Relaxed surfaces of BiIr2O6 (P-31m)

Miller indices refer to the conventional cell with roughly a = 5.3 Å, c = 4.8 Å. A slab's termination, or an adsorbate's site, needn't be the most stable one. Unless it was free, the lattice is the bulk crystal's, which may come from another functional.

A (2-1-11) slab (10 Bi, 20 Ir and 60 O atoms), relaxed in r2SCAN:
90
Lattice="9.1262 0 0 0 10.9589 0 0 0 28.2552" pbc="T T F"
O 0 5.797 7.483
O 0 3.589 8.55
Ir 1.229 5.062 8.715
Ir 7.897 5.062 8.715
O 1.836 6.783 9.359
O 7.29 6.783 9.359
O 0 1.146 9.62
O 2.89 1.291 9.56
O 6.236 1.291 9.56
Bi 4.563 2.817 9.658
O 2.837 4.519 9.706
O 6.289 4.519 9.706
O 4.563 6.801 9.665
Bi 0 8.647 9.683
O 1.676 9.876 10.118
O 7.45 9.876 10.118
Ir 1.549 0.723 10.696
Ir 7.577 0.723 10.696
Ir 3.073 6.239 10.722
Ir 6.053 6.239 10.722
O 1.632 2.482 11.679
O 7.495 2.482 11.679
O 4.563 2.564 11.835
O 4.563 5.523 11.824
O 2.983 7.908 11.75
O 6.143 7.908 11.75
O 0 8.033 11.804
Bi 4.563 9.699 11.839
O 0 0.194 11.866
Bi 0 4.135 11.863
O 1.669 5.773 12.084
O 7.457 5.773 12.084
O 2.866 0.287 12.166
O 6.26 0.287 12.166
Ir 3.032 2.075 13.025
Ir 6.095 2.075 13.025
Ir 1.524 7.514 13
Ir 7.602 7.514 13
O 2.878 3.861 13.87
O 6.248 3.861 13.87
O 1.64 9.245 13.904
O 7.486 9.245 13.904
O 4.563 9.406 14.008
O 0 4.012 14.084
Bi 4.563 5.478 14.126
Bi 0 10.956 14.125
O 4.563 1.549 14.243
O 0 6.941 14.168
O 1.64 1.71 14.346
O 7.486 1.71 14.346
O 2.879 7.093 14.382
O 6.248 7.093 14.382
Ir 3.032 8.88 15.226
Ir 6.094 8.88 15.226
Ir 1.524 3.44 15.251
Ir 7.602 3.44 15.251
O 2.866 10.667 16.084
O 6.261 10.667 16.084
O 1.669 5.182 16.167
O 7.457 5.182 16.167
Bi 4.563 1.256 16.412
O 0 2.92 16.448
O 4.563 5.434 16.428
Bi 0 6.816 16.388
O 4.563 8.391 16.415
O 0 10.758 16.385
O 2.984 3.047 16.501
O 6.143 3.047 16.501
O 1.633 8.472 16.572
O 7.493 8.472 16.572
Ir 3.073 4.716 17.529
Ir 6.053 4.716 17.529
Ir 1.549 10.23 17.554
Ir 7.577 10.23 17.554
O 1.675 1.077 18.133
O 7.451 1.077 18.133
O 2.835 6.435 18.547
O 6.291 6.435 18.547
Bi 0 2.306 18.568
O 4.563 4.155 18.587
Bi 4.563 8.14 18.593
O 0 9.806 18.63
O 2.892 9.664 18.691
O 6.234 9.664 18.691
O 1.836 4.17 18.891
O 7.29 4.17 18.891
Ir 1.229 5.889 19.539
Ir 7.897 5.889 19.539
O 0 7.362 19.71
O 0 5.15 20.769

A (11-20) slab (8 Bi, 16 Ir and 48 O atoms, net moment 0.1 μB), relaxed in r2SCAN:
72
Lattice="9.1262 0 0 0 9.6091 0 0 0 24.296" pbc="T T F"
O 4.563 3.116 7.234
O 4.563 7.915 7.235
O 1.706 3.373 7.291
O 7.42 3.373 7.291
O 1.709 8.178 7.29
O 7.418 8.178 7.29
Ir 3.031 2.448 8.168
Ir 6.095 2.448 8.168
Bi 0 4.637 8.245
Ir 3.03 7.253 8.169
Ir 6.096 7.253 8.169
Bi 0 9.448 8.248
O 4.563 1.302 8.82
O 4.563 6.108 8.821
O 1.719 1.264 9.156
O 7.407 1.264 9.156
O 1.721 6.07 9.157
O 7.405 6.07 9.157
O 2.923 3.333 9.867
O 6.204 3.333 9.867
O 2.923 8.138 9.869
O 6.203 8.138 9.869
O 0 3.411 9.998
O 0 8.217 9.997
Bi 4.563 0.133 10.847
Ir 1.524 2.341 10.819
Ir 7.602 2.341 10.819
Bi 4.563 4.938 10.845
Ir 1.524 7.145 10.819
Ir 7.602 7.145 10.819
O 0 1.319 11.545
O 0 6.121 11.544
O 2.896 1.332 11.831
O 6.231 1.332 11.831
O 2.897 6.138 11.83
O 6.229 6.138 11.83
O 1.668 3.472 12.465
O 7.459 3.472 12.465
O 1.666 8.275 12.466
O 7.461 8.275 12.466
O 4.563 3.486 12.751
O 4.563 8.292 12.752
Bi 0 4.672 13.449
Ir 3.039 2.464 13.477
Ir 6.087 2.464 13.477
Ir 3.039 7.268 13.477
Ir 6.087 7.268 13.477
Bi 0 9.476 13.451
O 4.563 1.394 14.298
O 4.563 6.197 14.299
O 1.64 1.471 14.429
O 7.486 1.471 14.429
O 1.64 6.276 14.427
O 7.486 6.276 14.427
O 2.844 3.54 15.14
O 6.282 3.54 15.14
O 2.842 8.344 15.139
O 6.284 8.344 15.139
O 0 3.503 15.476
O 0 8.306 15.475
Bi 4.563 4.966 16.048
Bi 4.563 0.168 16.051
Ir 1.532 2.357 16.128
Ir 7.594 2.357 16.128
Ir 1.533 7.161 16.127
Ir 7.593 7.161 16.127
O 2.857 1.432 17.005
O 6.27 1.432 17.005
O 2.854 6.235 17.006
O 6.272 6.235 17.006
O 0 1.689 17.062
O 0 6.499 17.061

A (22-41) slab (10 Bi, 20 Ir and 60 O atoms, net moment 0.1 μB), relaxed in r2SCAN with the first 31 atoms held:
90
Lattice="9.1262 0 0 4.5631 9.9637 0 0 0 27.1995" pbc="T T F"
O 9.126 7.456 11.296
Ir 7.605 6.254 11.694
Ir 10.647 6.254 11.694
O 9.126 5.051 12.092
O 1.674 2.196 12.311
O 7.453 2.196 12.311
O 2.89 4.981 12.347
O 6.237 4.981 12.347
Bi 4.563 8.57 12.329
O 4.563 2.126 12.566
Ir 3.042 0.924 12.965
Ir 6.084 0.924 12.965
O 9.126 9.685 13.363
Bi 9.126 3.24 13.6
O 7.453 6.83 13.582
O 10.8 6.83 13.582
O 6.237 9.615 13.618
O 12.016 9.615 13.618
O 4.563 6.76 13.837
Ir 3.042 5.557 14.235
Ir 6.084 5.557 14.235
O 4.563 4.355 14.633
O 2.89 1.499 14.852
O 6.237 1.499 14.852
O 7.453 4.285 14.888
O 10.8 4.285 14.888
Bi 9.126 7.874 14.87
O 9.126 1.43 15.107
Ir 1.521 0.227 15.505
Ir 7.605 0.227 15.505
O 4.563 8.988 15.904
O 4.563 3.332 7.191
O 1.642 3.458 7.257
O 7.484 3.458 7.257
Bi 9.126 0.146 7.485
Ir 3.046 2.388 7.866
Ir 6.08 2.388 7.866
O 4.563 1.09 8.168
O 4.563 8.199 8.449
O 7.436 8.157 8.43
O 10.816 8.157 8.43
O 1.639 0.962 8.512
O 7.487 0.962 8.512
Bi 9.126 4.412 8.466
Ir 6.14 7.051 9.143
Ir 12.113 7.051 9.143
O 4.563 5.863 9.49
Bi 9.126 9.21 9.647
O 2.897 2.807 9.751
O 6.229 2.807 9.751
O 7.392 5.691 9.801
O 10.861 5.691 9.801
O 9.126 2.85 9.903
Ir 1.53 1.593 10.434
Ir 7.596 1.593 10.434
O 9.126 0.393 10.844
O 6.223 7.502 11.008
O 12.03 7.502 11.008
O 2.883 0.331 11.091
O 6.243 0.331 11.091
Bi 4.563 4.036 11.119
Bi 4.563 2.42 16.106
O 2.894 6.141 16.117
O 6.232 6.141 16.117
O 7.448 8.93 16.18
O 10.804 8.93 16.18
O 9.126 6.089 16.417
Ir 7.596 4.888 16.794
Ir 10.657 4.888 16.794
O 9.126 3.618 17.238
O 1.724 0.799 17.388
O 7.403 0.799 17.388
O 2.897 3.6 17.412
O 6.229 3.6 17.412
O 4.563 0.673 17.627
Bi 4.563 7.135 17.55
Ir 7.579 9.382 18.054
Ir 10.673 9.382 18.054
Bi 9.126 2.004 18.66
O 7.341 5.339 18.651
O 10.912 5.339 18.651
O 6.275 8.297 18.719
O 11.978 8.297 18.719
O 9.126 8.562 18.8
O 4.563 5.28 18.916
Ir 3.013 4.006 19.283
Ir 6.113 4.006 19.283
O 1.759 2.801 19.889
O 7.367 2.801 19.889
O 4.563 3.183 20.05
